Relaxed structures from a DFT study of these cases:
- Mg (P63/mmc)
- pseudomorphic Mg on monolayer WSe2

They can include metastable forms and reference structures, such as a clean host or a free molecule. Learned potentials proposed many of the starting structures, and made any amorphous part.

Whole layers (MgSe2W), relaxed in r2SCAN+rVV10:
4
Lattice="3.2994 0 0 1.6497 2.8574 0 0 0 25.3" pbc="T T F"
Se 1.856 0.595 1.833
W 1.856 2.5 3.498
Se 1.856 0.595 5.171
Mg 1.856 0.595 8.002

Whole layers (MgSe2W), relaxed in PBEsol:
4
Lattice="3.2707 0 0 1.6354 2.8325 0 0 0 25.0799" pbc="T T F"
Se 1.635 0.472 1.733
W 1.635 2.361 3.409
Se 1.635 0.472 5.093
Mg 1.635 0.471 7.911

Whole layers (MgSe2W), relaxed in rev-vdW-DF2:
4
Lattice="3.3045 0 0 1.6523 2.8618 0 0 0 25.3392" pbc="T T F"
Se 1.652 0.478 1.756
W 1.652 2.385 3.439
Se 1.652 0.477 5.132
Mg 1.652 0.476 7.999

Whole layers (Mg2Se2W), relaxed in r2SCAN+rVV10:
5
Lattice="3.2994 0 0 1.6497 2.8574 0 0 0 25.3" pbc="T T F"
Se 1.65 0.478 1.799
W 1.65 2.383 3.465
Se 1.65 0.477 5.141
Mg 1.65 0.471 7.937
Mg 3.299 1.422 10.367

Whole layers (Mg2Se2W), relaxed in r2SCAN+rVV10:
5
Lattice="3.2994 0 0 1.6497 2.8574 0 0 0 25.3" pbc="T T F"
Se 1.483 0.379 1.833
W 1.483 2.284 3.499
Se 1.483 0.379 5.177
Mg 1.489 0.382 7.974
Mg 1.485 2.284 10.406

Whole layers (Mg2Se2W), relaxed in PBEsol:
5
Lattice="3.2707 0 0 1.6354 2.8325 0 0 0 25.0799" pbc="T T F"
Se 1.468 0.374 1.775
W 1.467 2.262 3.45
Se 1.468 0.374 5.137
Mg 1.477 0.379 7.933
Mg 1.479 2.269 10.387

Whole layers (Mg2Se2W), relaxed in rev-vdW-DF2:
5
Lattice="3.3045 0 0 1.6523 2.8618 0 0 0 25.3392" pbc="T T F"
Se 1.484 0.379 1.802
W 1.484 2.286 3.486
Se 1.484 0.379 5.182
Mg 1.491 0.382 8.012
Mg 1.493 2.291 10.479

Whole layers (Mg3Se2W), relaxed in r2SCAN+rVV10:
6
Lattice="3.2994 0 0 1.6497 2.8574 0 0 0 25.3" pbc="T T F"
Se 1.482 0.379 1.825
W 1.482 2.284 3.49
Se 1.482 0.379 5.171
Mg 1.487 0.38 7.963
Mg 1.488 2.285 10.414
Mg 3.137 1.332 12.911

Whole layers (Mg3Se2W), relaxed in r2SCAN+rVV10:
6
Lattice="3.2994 0 0 1.6497 2.8574 0 0 0 25.3" pbc="T T F"
Se 1.621 0.459 1.867
W 1.621 2.363 3.533
Se 1.621 0.459 5.213
Mg 1.62 0.458 7.997
Mg 1.623 2.364 10.432
Mg 1.626 0.461 12.912

Whole layers (Mg3Se2W), relaxed in r2SCAN+rVV10:
6
Lattice="3.2994 0 0 1.6497 2.8574 0 0 0 25.3" pbc="T T F"
Se 1.65 0.478 1.785
W 1.65 2.383 3.451
Se 1.65 0.478 5.13
Mg 1.65 0.47 7.928
Mg 3.299 1.422 10.382
Mg 1.65 2.375 12.88

Whole layers (Mg3Se2W), relaxed in r2SCAN+rVV10:
6
Lattice="3.2994 0 0 1.6497 2.8574 0 0 0 25.3" pbc="T T F"
Se 1.514 0.395 1.829
W 1.514 2.3 3.495
Se 1.514 0.395 5.174
Mg 1.513 0.395 7.962
Mg 3.16 1.347 10.399
Mg 1.509 0.393 12.878

Whole layers (Mg3Se2W), relaxed in PBEsol:
6
Lattice="3.2707 0 0 1.6354 2.8325 0 0 0 25.0799" pbc="T T F"
Se 1.473 0.377 1.761
W 1.473 2.265 3.436
Se 1.473 0.377 5.123
Mg 1.472 0.376 7.917
Mg 1.471 2.264 10.375
Mg 1.47 0.376 12.866

Whole layers (Mg3Se2W), relaxed in rev-vdW-DF2:
6
Lattice="3.3045 0 0 1.6523 2.8618 0 0 0 25.3392" pbc="T T F"
Se 1.483 0.378 1.796
W 1.483 2.286 3.478
Se 1.483 0.378 5.175
Mg 1.49 0.381 8.003
Mg 1.492 2.29 10.462
Mg 1.492 0.382 12.965
